Relaxed structures from a DFT study of MoCl4 adsorbed on Mo(110) precovered with 7.1 CH3 per nm²

They can include metastable forms and reference structures, such as a clean host or a free molecule. Learned potentials proposed many of the starting structures, and made any amorphous part.

A slab (C8Cl4H24Mo65), relaxed in rev-vdW-DF2 with the first 32 atoms held:
101
Lattice="10.9074 0 0 -3.6358 10.2836 0 0 0 25" pbc="T T F"
Mo 0 0 6
Mo 2.727 0 6
Mo 5.454 0 6
Mo 8.181 0 6
Mo -0.909 2.571 6
Mo 1.818 2.571 6
Mo 4.545 2.571 6
Mo 7.272 2.571 6
Mo -1.818 5.142 6
Mo 0.909 5.142 6
Mo 3.636 5.142 6
Mo 6.363 5.142 6
Mo -2.727 7.713 6
Mo 0 7.713 6
Mo 2.727 7.713 6
Mo 5.454 7.713 6
Mo 0.909 1.285 8.226
Mo 3.636 1.285 8.226
Mo 6.363 1.285 8.226
Mo 9.089 1.285 8.226
Mo 0 3.856 8.226
Mo 2.727 3.856 8.226
Mo 5.454 3.856 8.226
Mo 8.181 3.856 8.226
Mo -0.909 6.427 8.226
Mo 1.818 6.427 8.226
Mo 4.545 6.427 8.226
Mo 7.272 6.427 8.226
Mo -1.818 8.998 8.226
Mo 0.909 8.998 8.226
Mo 3.636 8.998 8.226
Mo 6.363 8.998 8.226
Mo 2.712 0.016 10.423
Mo 4.57 2.567 10.448
Mo 6.39 5.131 10.437
Mo 0.007 0.008 10.454
Mo 5.446 0.013 10.454
Mo -0.904 2.583 10.464
Mo 1.814 2.561 10.496
Mo 7.296 2.554 10.458
Mo -1.805 5.136 10.48
Mo 0.888 5.162 10.464
Mo 3.634 5.152 10.457
Mo -2.721 7.711 10.476
Mo 0.003 7.696 10.474
Mo 2.724 7.697 10.481
Mo 5.463 7.732 10.464
Mo 4.536 10.273 10.456
Mo 2.71 3.884 12.523
Mo 0.872 9.08 12.491
Mo 9.103 1.281 12.579
Mo 5.46 3.763 12.568
Mo 4.518 6.343 12.604
Mo 7.226 6.433 12.578
Mo -1.834 8.938 12.588
Mo 3.618 9.012 12.647
Mo 0.958 1.245 12.682
Mo 6.367 1.247 12.743
Mo 8.15 3.856 12.711
Mo 0.053 3.954 12.706
Mo -0.86 6.439 12.739
Mo 6.344 8.881 12.733
Mo 3.537 1.265 12.763
Mo 1.963 6.522 12.774
C 3.973 3.204 14.277
C 1.887 8.431 14.368
H 5.283 0.831 14.518
Cl -0.356 2.221 14.621
C 0.011 5.333 14.638
C 6.61 7.488 14.582
C -1.309 7.79 14.589
H 1.081 9.163 14.637
C 2.248 0.849 14.701
H 4.895 3.725 14.657
H 3.112 3.755 14.729
C 3.54 6.207 14.681
H 7.205 6.559 14.74
H -1.957 8.687 14.727
Cl 5.051 9.848 14.739
Mo 7.961 1.971 14.754
H 3.977 2.256 14.827
H 0.685 4.456 14.777
H 4.452 5.59 14.816
H 2.794 8.843 14.843
H 1.381 0.221 14.967
H 3.109 0.245 15.044
H 1.647 7.531 14.954
H 0.584 6.125 15.138
H -1.866 7.028 15.148
H 5.655 7.313 15.084
Cl 7.55 4.293 15.174
H 2.749 5.608 15.159
H -0.396 8 15.155
H 7.155 8.231 15.181
C 6.047 1.213 15.279
H 2.171 1.744 15.334
H -0.878 5.146 15.259
H 3.677 7.11 15.286
H 6.26 0.333 15.905
H 5.514 1.953 15.891
Cl 8.522 1.739 17.107

A slab (C8Cl4H24Mo65), relaxed in rev-vdW-DF2 with the first 32 atoms held:
101
Lattice="10.9074 0 0 -3.6358 10.2836 0 0 0 25" pbc="T T F"
Mo 0 0 6
Mo 2.727 0 6
Mo 5.454 0 6
Mo 8.181 0 6
Mo -0.909 2.571 6
Mo 1.818 2.571 6
Mo 4.545 2.571 6
Mo 7.272 2.571 6
Mo -1.818 5.142 6
Mo 0.909 5.142 6
Mo 3.636 5.142 6
Mo 6.363 5.142 6
Mo -2.727 7.713 6
Mo 0 7.713 6
Mo 2.727 7.713 6
Mo 5.454 7.713 6
Mo 0.909 1.285 8.226
Mo 3.636 1.285 8.226
Mo 6.363 1.285 8.226
Mo 9.089 1.285 8.226
Mo 0 3.856 8.226
Mo 2.727 3.856 8.226
Mo 5.454 3.856 8.226
Mo 8.181 3.856 8.226
Mo -0.909 6.427 8.226
Mo 1.818 6.427 8.226
Mo 4.545 6.427 8.226
Mo 7.272 6.427 8.226
Mo -1.818 8.998 8.226
Mo 0.909 8.998 8.226
Mo 3.636 8.998 8.226
Mo 6.363 8.998 8.226
Mo 2.701 0.005 10.438
Mo -0.913 2.586 10.44
Mo 9.078 5.133 10.439
Mo 0.901 5.156 10.437
Mo 2.76 7.702 10.444
Mo 5.475 7.723 10.449
Mo 1.816 10.278 10.449
Mo 4.549 10.281 10.441
Mo 1.798 2.589 10.486
Mo 4.545 2.568 10.472
Mo 7.286 2.558 10.466
Mo 3.629 5.133 10.464
Mo 6.365 5.135 10.453
Mo -0.002 7.718 10.464
Mo 8.18 7.71 10.481
Mo -3.596 10.275 10.511
Mo 0.898 9.068 12.539
Mo 3.652 1.321 12.576
Mo 9.104 1.262 12.588
Mo 5.401 3.795 12.595
Mo -0.027 3.915 12.649
Mo 1.88 6.426 12.627
Mo -0.918 6.487 12.584
Mo 7.24 6.468 12.614
Mo 3.641 8.908 12.602
Mo 0.955 1.21 12.697
Mo 6.419 1.254 12.741
Mo 2.68 3.89 12.659
Mo 8.173 3.87 12.713
Mo 4.53 6.336 12.738
Mo 6.334 8.899 12.694
Mo -1.718 9.02 12.789
C 3.924 3.042 14.346
C 2.116 8.385 14.333
C 1.285 4.844 14.39
H 5.384 0.759 14.518
H 3.909 1.952 14.619
Cl -0.31 2.308 14.63
H 4.977 3.363 14.607
H 0.187 4.748 14.616
C -0.977 7.496 14.638
C 6.928 7.7 14.584
C 1.801 0.183 14.691
H -1.141 6.384 14.739
H 1.313 9.05 14.739
Mo 8.012 2.037 14.755
H 1.479 5.858 14.788
H 7.489 6.751 14.75
H 3.046 8.827 14.75
Cl 5.208 9.963 14.768
H 1.978 1.242 14.944
C 4.309 6.15 14.948
H 2.027 7.436 14.883
H -0.902 9.978 15.011
H 1.751 4.174 15.126
Cl 7.609 4.381 15.137
H -0.008 7.703 15.097
H 7.545 8.455 15.079
H 3.363 3.49 15.18
H 6.013 7.602 15.165
C 6.132 1.182 15.268
H 3.475 5.551 15.329
H 5.232 5.674 15.316
H -1.734 7.883 15.323
H 4.238 7.139 15.426
H -2.655 10.143 15.352
H 6.408 0.317 15.89
H 5.557 1.883 15.89
Cl 8.545 1.883 17.12

A slab (C8Cl4H24Mo65), relaxed in rev-vdW-DF2 with the first 32 atoms held:
101
Lattice="10.9074 0 0 -3.6358 10.2836 0 0 0 25" pbc="T T F"
Mo 0 0 6
Mo 2.727 0 6
Mo 5.454 0 6
Mo 8.181 0 6
Mo -0.909 2.571 6
Mo 1.818 2.571 6
Mo 4.545 2.571 6
Mo 7.272 2.571 6
Mo -1.818 5.142 6
Mo 0.909 5.142 6
Mo 3.636 5.142 6
Mo 6.363 5.142 6
Mo -2.727 7.713 6
Mo 0 7.713 6
Mo 2.727 7.713 6
Mo 5.454 7.713 6
Mo 0.909 1.285 8.226
Mo 3.636 1.285 8.226
Mo 6.363 1.285 8.226
Mo 9.089 1.285 8.226
Mo 0 3.856 8.226
Mo 2.727 3.856 8.226
Mo 5.454 3.856 8.226
Mo 8.181 3.856 8.226
Mo -0.909 6.427 8.226
Mo 1.818 6.427 8.226
Mo 4.545 6.427 8.226
Mo 7.272 6.427 8.226
Mo -1.818 8.998 8.226
Mo 0.909 8.998 8.226
Mo 3.636 8.998 8.226
Mo 6.363 8.998 8.226
Mo 2.713 0.016 10.424
Mo 4.571 2.567 10.447
Mo 6.39 5.131 10.437
Mo 0.008 0.009 10.455
Mo 5.447 0.014 10.453
Mo -0.903 2.583 10.464
Mo 1.814 2.561 10.497
Mo 7.297 2.554 10.457
Mo -1.804 5.137 10.48
Mo 0.888 5.163 10.464
Mo 3.634 5.151 10.456
Mo -2.72 7.712 10.476
Mo 0.004 7.697 10.473
Mo 2.724 7.697 10.481
Mo 5.464 7.733 10.464
Mo 4.536 10.273 10.456
Mo 2.71 3.884 12.523
Mo 0.873 9.081 12.491
Mo 9.103 1.281 12.58
Mo 5.46 3.763 12.568
Mo 4.518 6.344 12.603
Mo 7.226 6.433 12.579
Mo -1.832 8.938 12.588
Mo 3.619 9.012 12.648
Mo 0.959 1.246 12.683
Mo 6.368 1.247 12.742
Mo 8.149 3.857 12.71
Mo 0.053 3.955 12.707
Mo -0.86 6.439 12.739
Mo 6.343 8.882 12.733
Mo 3.537 1.267 12.763
Mo 1.964 6.522 12.773
C 3.975 3.206 14.277
C 1.885 8.432 14.368
H 5.282 0.831 14.518
Cl -0.358 2.221 14.62
C 0.01 5.333 14.637
C 6.612 7.491 14.582
C -1.309 7.791 14.59
H 1.077 9.162 14.634
C 2.248 0.851 14.701
H 4.897 3.728 14.656
H 3.115 3.758 14.73
C 3.542 6.21 14.681
H 7.202 6.559 14.741
H -1.952 8.691 14.728
Cl 5.048 9.848 14.739
Mo 7.96 1.972 14.754
H 3.979 2.259 14.828
H 0.685 4.456 14.776
H 4.456 5.594 14.812
H 2.79 8.844 14.847
H 1.379 0.226 14.964
H 3.107 0.246 15.045
H 1.644 7.531 14.952
H 0.583 6.124 15.138
H -1.867 7.031 15.149
H 5.657 7.319 15.083
Cl 7.558 4.295 15.175
H 2.754 5.609 15.16
H -0.395 7.998 15.155
H 7.16 8.232 15.181
C 6.045 1.213 15.279
H 2.172 1.746 15.335
H -0.878 5.145 15.259
H 3.68 7.113 15.286
H 6.259 0.333 15.904
H 5.512 1.953 15.892
Cl 8.52 1.737 17.108

A slab (C8Cl4H24Mo65, net moment 2.8 μB), relaxed in rev-vdW-DF2 with the first 32 atoms held:
101
Lattice="10.9074 0 0 -3.6358 10.2836 0 0 0 27.5" pbc="T T F"
Mo 0 0 6
Mo 2.727 0 6
Mo 5.454 0 6
Mo 8.181 0 6
Mo -0.909 2.571 6
Mo 1.818 2.571 6
Mo 4.545 2.571 6
Mo 7.272 2.571 6
Mo -1.818 5.142 6
Mo 0.909 5.142 6
Mo 3.636 5.142 6
Mo 6.363 5.142 6
Mo -2.727 7.713 6
Mo 0 7.713 6
Mo 2.727 7.713 6
Mo 5.454 7.713 6
Mo 0.909 1.285 8.226
Mo 3.636 1.285 8.226
Mo 6.363 1.285 8.226
Mo 9.089 1.285 8.226
Mo 0 3.856 8.226
Mo 2.727 3.856 8.226
Mo 5.454 3.856 8.226
Mo 8.181 3.856 8.226
Mo -0.909 6.427 8.226
Mo 1.818 6.427 8.226
Mo 4.545 6.427 8.226
Mo 7.272 6.427 8.226
Mo -1.818 8.998 8.226
Mo 0.909 8.998 8.226
Mo 3.636 8.998 8.226
Mo 6.363 8.998 8.226
Mo 2.706 0.024 10.434
Mo 3.614 5.128 10.448
Mo 5.453 7.706 10.445
Mo 5.434 0.022 10.473
Mo 8.197 0.015 10.462
Mo 1.829 2.54 10.455
Mo 4.554 2.561 10.454
Mo 7.279 2.578 10.459
Mo 9.987 2.577 10.47
Mo -1.799 5.124 10.459
Mo 6.38 5.129 10.461
Mo 0.9 5.154 10.48
Mo -2.716 7.716 10.478
Mo 0.008 7.704 10.473
Mo 2.727 7.722 10.451
Mo 7.252 10.28 10.468
Mo 7.295 6.444 12.537
Mo 0.868 9 12.542
Mo 6.312 1.236 12.612
Mo 0.966 1.306 12.626
Mo 9.03 1.25 12.643
Mo 0.009 3.831 12.553
Mo 2.795 3.908 12.604
Mo 5.462 3.911 12.591
Mo 4.624 6.475 12.595
Mo 3.567 8.946 12.604
Mo -1.831 8.956 12.611
Mo 8.223 3.86 12.738
Mo 1.863 6.395 12.739
Mo 6.289 9.055 12.744
Mo 3.613 1.3 12.792
Mo -0.937 6.467 12.805
C 2.069 8.269 14.337
C -1 4.545 14.417
C 6.125 7.118 14.365
C 9.418 0.045 14.64
C 5.005 1.146 14.62
C 2.407 5.113 14.602
H 6.136 1.043 14.709
H 9.133 1.143 14.742
C 2.13 1.328 14.657
H 2.8 4.056 14.699
H 5.105 6.675 14.653
C -1.437 7.772 14.657
H 3.019 8.725 14.741
H -1.923 8.796 14.709
H 1.018 1.521 14.752
H -0.146 3.907 14.772
H 6.922 6.446 14.777
H 1.255 8.872 14.792
Cl 6.588 3.838 14.857
H -0.802 5.552 14.855
H 2.003 7.298 14.865
H 6.184 8.064 14.933
H 9.035 4.165 14.981
H 3.191 5.684 15.135
H 4.649 0.299 15.222
H 2.323 0.417 15.241
H 4.783 2.06 15.185
H 2.556 2.173 15.218
H 1.513 5.117 15.246
H -0.509 7.878 15.242
H 4.985 9.823 15.211
H 6.717 10.264 15.222
H -2.137 7.179 15.264
Mo 5.505 5.466 16.51
Cl 4.188 7.209 17.287
Cl 7.593 5.878 17.374
Cl 4.43 3.711 17.507
